Relaxed structures: Fd-3m Si(100) on Pnnm OsP2(010)

6 cells of Si(100) on 6 of OsP2(010), with [03-1] along [001]; the film is strained by +4.0% and −2.8% in the plane and −0.3% along its normal. The learned potential PET-MAD placed the film on the substrate, for up to three pairs of terminations. DFT then relaxed up to 6 Å on each side of the interface, with the rest of the substrate held and the rest of the film rigid, and the same atoms of each slab alone.

The interface (H12Os48P96Si102), relaxed in r2SCAN+rVV10:
258
Lattice="-8.7936 0 0 -2.9312 -10.176 0 0 0 60.48" pbc="T T F"
P -8.794 -5.904 6.946
P -5.863 -5.904 6.946
P -2.932 -5.904 6.946
P -8.794 -0.816 6.946
P -5.863 -0.816 6.946
P -2.932 -0.816 6.946
Os -10.262 -7.564 7.807
Os -7.331 -7.564 7.807
Os -4.4 -7.564 7.807
Os -7.331 -2.476 7.807
Os -4.4 -2.476 7.807
Os -1.469 -2.476 7.807
P -8.793 -9.301 8.434
P -5.862 -9.301 8.434
P -2.931 -9.301 8.434
P -8.793 -4.213 8.434
P -5.862 -4.213 8.434
P -2.931 -4.213 8.434
P -10.258 -6.806 9.896
P -7.326 -6.806 9.896
P -4.395 -6.806 9.896
P -7.326 -1.719 9.896
P -4.395 -1.719 9.896
P -1.464 -1.719 9.896
Os -8.793 -10.172 10.653
Os -5.862 -10.172 10.653
Os -2.931 -10.172 10.653
Os -8.793 -5.084 10.653
Os -5.862 -5.084 10.653
Os -2.931 -5.084 10.653
P -10.257 -8.482 11.388
P -7.326 -8.482 11.388
P -4.394 -8.482 11.388
P -7.326 -3.394 11.388
P -4.394 -3.394 11.388
P -1.463 -3.394 11.388
P -8.794 -5.916 12.839
P -5.862 -5.916 12.839
P -2.931 -5.916 12.839
P -8.794 -0.828 12.839
P -5.862 -0.828 12.839
P -2.931 -0.828 12.839
Os -10.259 -7.632 13.587
Os -7.328 -7.632 13.587
Os -4.397 -7.632 13.587
Os -7.328 -2.544 13.587
Os -4.397 -2.544 13.587
Os -1.466 -2.544 13.587
P -8.794 -9.348 14.336
P -5.862 -9.348 14.336
P -2.931 -9.348 14.336
P -8.794 -4.26 14.336
P -5.862 -4.26 14.336
P -2.931 -4.26 14.336
P -10.259 -6.804 15.786
P -7.328 -6.804 15.786
P -4.397 -6.804 15.786
P -7.328 -1.716 15.786
P -4.397 -1.716 15.786
P -1.466 -1.716 15.786
Os -8.794 -5.088 16.535
Os -5.862 -5.088 16.535
Os -2.931 -5.088 16.535
Os -5.862 0 16.535
Os -2.931 0 16.535
Os 0 0 16.535
P -10.259 -8.46 17.283
P -7.328 -8.46 17.283
P -4.397 -8.46 17.283
P -7.328 -3.372 17.283
P -4.397 -3.372 17.283
P -1.466 -3.372 17.283
P -8.794 -5.916 18.734
P -5.862 -5.916 18.734
P -2.931 -5.916 18.734
P -8.794 -0.828 18.734
P -5.862 -0.828 18.734
P -2.931 -0.828 18.734
Os -10.259 -7.632 19.482
Os -7.328 -7.632 19.482
Os -4.397 -7.632 19.482
Os -7.328 -2.544 19.482
Os -4.397 -2.544 19.482
Os -1.466 -2.544 19.482
P -8.794 -9.348 20.23
P -5.862 -9.348 20.23
P -2.931 -9.348 20.23
P -8.794 -4.26 20.23
P -5.862 -4.26 20.23
P -2.931 -4.26 20.23
P -10.259 -6.804 21.681
P -7.328 -6.804 21.681
P -4.397 -6.804 21.681
P -7.328 -1.716 21.681
P -4.397 -1.716 21.681
P -1.466 -1.716 21.681
Os -8.794 -5.088 22.429
Os -5.862 -5.088 22.429
Os -2.931 -5.088 22.429
Os -5.862 0 22.429
Os -2.931 0 22.429
Os 0 0 22.429
P -10.259 -8.46 23.178
P -7.328 -8.46 23.178
P -4.397 -8.46 23.178
P -7.328 -3.372 23.178
P -4.397 -3.372 23.178
P -1.466 -3.372 23.178
P -8.789 -5.938 24.621
P -2.93 -5.914 24.625
P -8.798 -0.82 24.636
P -5.869 -0.828 24.634
P -2.923 -0.841 24.621
P -5.871 -5.911 24.652
Os -4.4 -2.546 25.348
Os -10.264 -7.632 25.365
Os -7.335 -7.643 25.391
Os -4.395 -7.608 25.383
Os -7.33 -2.533 25.395
Os -1.462 -2.545 25.366
P -5.848 -9.352 26.132
P -2.932 -9.335 26.148
P -8.797 -4.27 26.119
P -2.939 -4.259 26.136
P -8.797 -9.36 26.164
P -5.87 -4.243 26.166
P -10.28 -6.79 27.539
P -4.362 -1.722 27.49
P -7.353 -6.803 27.586
P -4.399 -6.746 27.58
P -1.442 -1.698 27.551
P -7.364 -1.646 27.603
Os -5.836 -10.157 28.222
Os -8.829 -5.069 28.202
Os -2.99 -10.087 28.364
Os -5.902 -5.071 28.407
Os -2.889 -5.035 28.352
Os -5.752 -0.056 28.354
P -10.179 -8.493 28.954
P -7.45 -3.378 29.009
P -4.397 -3.313 29.012
P -7.267 -8.487 29.089
P -4.502 -8.361 29.082
P -1.464 -3.299 29.08
Si -4.791 -1.401 30.41
Si -5.878 -6.399 30.504
Si -2.302 -5.573 30.717
Si -0.483 -0.532 30.704
Si -9.889 -7.605 30.987
Si -8.173 -2.651 31.039
Si -2.737 -0.779 31.673
Si -7.658 -7.324 31.83
Si -9.676 -4.165 32.019
Si -4.211 -5.872 32.061
Si -6.143 -2.3 32.126
Si -11.117 -9.215 32.18
Si -6.675 -9.181 33.087
Si -5.198 -4.105 33.328
Si -1.895 -2.412 33.254
Si -8.626 -5.769 33.381
Si -3.356 -7.542 33.458
Si -7.104 -0.646 33.484
Si -8.293 -9.964 34.702
Si -5.091 -8.38 34.706
Si -10.368 -6.642 34.713
Si -6.917 -4.927 34.719
Si -3.526 -3.238 34.716
Si -8.933 -1.557 34.669
Si -4.011 -10.024 36.04
Si -9.385 -8.328 36.04
Si -5.965 -6.632 36.04
Si -2.546 -4.936 36.04
Si -7.92 -3.24 36.04
Si -4.5 -1.544 36.04
Si -11.095 -9.176 37.41
Si -7.676 -7.48 37.41
Si -4.256 -5.784 37.41
Si -9.63 -4.088 37.41
Si -6.21 -2.392 37.41
Si -2.79 -0.696 37.41
Si -6.698 -9.176 38.747
Si -3.278 -7.48 38.747
Si -8.652 -5.784 38.747
Si -5.233 -4.088 38.747
Si -1.813 -2.392 38.747
Si -7.187 -0.696 38.747
Si -8.409 -10.024 40.117
Si -4.989 -8.328 40.117
Si -10.363 -6.632 40.117
Si -6.943 -4.936 40.117
Si -3.523 -3.24 40.117
Si -8.897 -1.544 40.117
Si -4.011 -10.024 41.454
Si -9.385 -8.328 41.454
Si -5.965 -6.632 41.454
Si -2.546 -4.936 41.454
Si -7.92 -3.24 41.454
Si -4.5 -1.544 41.454
Si -11.095 -9.176 42.824
Si -7.676 -7.48 42.824
Si -4.256 -5.784 42.824
Si -9.63 -4.088 42.824
Si -6.21 -2.392 42.824
Si -2.79 -0.696 42.824
Si -6.698 -9.176 44.161
Si -3.278 -7.48 44.161
Si -8.652 -5.784 44.161
Si -5.233 -4.088 44.161
Si -1.813 -2.392 44.161
Si -7.187 -0.696 44.161
Si -8.409 -10.024 45.531
Si -4.989 -8.328 45.531
Si -10.363 -6.632 45.531
Si -6.943 -4.936 45.531
Si -3.523 -3.24 45.531
Si -8.897 -1.544 45.531
Si -4.011 -10.024 46.868
Si -9.385 -8.328 46.868
Si -5.965 -6.632 46.868
Si -2.546 -4.936 46.868
Si -7.92 -3.24 46.868
Si -4.5 -1.544 46.868
Si -11.094 -9.174 48.233
Si -7.675 -7.478 48.233
Si -4.255 -5.782 48.233
Si -9.629 -4.085 48.233
Si -6.209 -2.389 48.233
Si -2.789 -0.694 48.233
Si -6.714 -9.182 49.568
Si -3.294 -7.486 49.568
Si -8.668 -5.79 49.568
Si -5.248 -4.094 49.568
Si -1.828 -2.398 49.568
Si -7.202 -0.702 49.568
Si -8.429 -10.026 50.934
Si -5.009 -8.33 50.934
Si -10.383 -6.634 50.934
Si -6.963 -4.938 50.934
Si -3.544 -3.242 50.934
Si -8.917 -1.546 50.934
Si -3.764 -9.872 52.203
Si -9.138 -8.176 52.203
Si -5.718 -6.48 52.203
Si -2.298 -4.784 52.203
Si -7.672 -3.088 52.203
Si -4.252 -1.392 52.203
H -11.301 -9.119 52.434
H -7.881 -7.423 52.434
H -4.461 -5.727 52.434
H -9.835 -4.031 52.434
H -6.416 -2.335 52.434
H -2.996 -0.639 52.434
H -9.604 -8.492 53.577
H -6.185 -6.796 53.577
H -2.765 -5.101 53.577
H -8.139 -3.405 53.577
H -4.719 -1.708 53.577
H -1.299 -0.013 53.577

The strained slab of Fd-3m Si(100) alone (H12Si102), relaxed in r2SCAN+rVV10:
114
Lattice="-8.7936 0 0 -2.9312 -10.176 0 0 0 36" pbc="T T F"
Si -2.3 -5.61 6.444
Si -6.324 -6.075 6.554
Si -4.179 -2.601 6.897
Si -0.918 -0.834 6.859
Si -9.995 -7.561 7.118
Si -7.484 -4.173 7.132
Si -4.271 -5.828 7.777
Si -9.702 -4.306 7.813
Si -6.271 -2.337 7.823
Si -11.37 -9.282 7.91
Si -7.749 -7.425 7.854
Si -3.005 -0.773 7.851
Si -1.75 -2.467 9.108
Si -6.796 -9.186 9.168
Si -3.442 -7.51 9.237
Si -5.123 -4.095 9.167
Si -7.238 -0.686 9.218
Si -8.694 -5.83 9.343
Si -8.451 -10.041 10.584
Si -5.096 -8.383 10.608
Si -10.47 -6.679 10.619
Si -6.902 -4.933 10.585
Si -3.483 -3.225 10.586
Si -8.92 -1.581 10.574
Si -4.051 -10.051 11.929
Si -9.425 -8.355 11.929
Si -6.006 -6.659 11.929
Si -2.586 -4.963 11.929
Si -7.96 -3.267 11.929
Si -4.54 -1.571 11.929
Si -11.136 -9.203 13.299
Si -7.716 -7.507 13.299
Si -4.296 -5.811 13.299
Si -9.67 -4.115 13.299
Si -6.25 -2.419 13.299
Si -2.831 -0.723 13.299
Si -6.739 -9.203 14.636
Si -3.319 -7.507 14.636
Si -8.693 -5.811 14.636
Si -5.273 -4.115 14.636
Si -1.853 -2.419 14.636
Si -7.227 -0.723 14.636
Si -8.449 -10.051 16.006
Si -5.029 -8.355 16.006
Si -10.403 -6.659 16.006
Si -6.983 -4.963 16.006
Si -3.563 -3.267 16.006
Si -8.937 -1.571 16.006
Si -4.051 -10.051 17.343
Si -9.425 -8.355 17.343
Si -6.006 -6.659 17.343
Si -2.586 -4.963 17.343
Si -7.96 -3.267 17.343
Si -4.54 -1.571 17.343
Si -11.136 -9.203 18.712
Si -7.716 -7.507 18.712
Si -4.296 -5.811 18.712
Si -9.67 -4.115 18.712
Si -6.25 -2.419 18.712
Si -2.831 -0.723 18.712
Si -6.739 -9.203 20.049
Si -3.319 -7.507 20.049
Si -8.693 -5.811 20.049
Si -5.273 -4.115 20.049
Si -1.853 -2.419 20.049
Si -7.227 -0.723 20.049
Si -8.449 -10.051 21.419
Si -5.029 -8.355 21.419
Si -10.403 -6.659 21.419
Si -6.983 -4.963 21.419
Si -3.563 -3.267 21.419
Si -8.937 -1.571 21.419
Si -4.051 -10.051 22.756
Si -9.425 -8.355 22.756
Si -6.006 -6.659 22.756
Si -2.586 -4.963 22.756
Si -7.96 -3.267 22.756
Si -4.54 -1.571 22.756
Si -11.135 -9.2 24.121
Si -7.715 -7.504 24.121
Si -4.295 -5.808 24.121
Si -9.669 -4.112 24.121
Si -6.249 -2.416 24.121
Si -2.83 -0.72 24.121
Si -6.754 -9.209 25.456
Si -3.334 -7.513 25.456
Si -8.708 -5.817 25.456
Si -5.288 -4.121 25.456
Si -1.869 -2.425 25.456
Si -7.242 -0.729 25.456
Si -8.469 -10.053 26.823
Si -5.049 -8.357 26.823
Si -10.423 -6.661 26.823
Si -7.004 -4.965 26.823
Si -3.584 -3.269 26.823
Si -8.958 -1.573 26.823
Si -3.804 -9.899 28.092
Si -9.178 -8.203 28.092
Si -5.758 -6.507 28.092
Si -2.339 -4.811 28.092
Si -7.712 -3.115 28.092
Si -4.293 -1.419 28.092
H -11.341 -9.146 28.323
H -7.921 -7.45 28.323
H -4.502 -5.754 28.323
H -9.876 -4.058 28.323
H -6.456 -2.362 28.323
H -3.036 -0.666 28.323
H -9.645 -8.519 29.466
H -6.225 -6.823 29.466
H -2.805 -5.127 29.466
H -8.179 -3.431 29.466
H -4.759 -1.735 29.466
H -1.34 -0.039 29.466
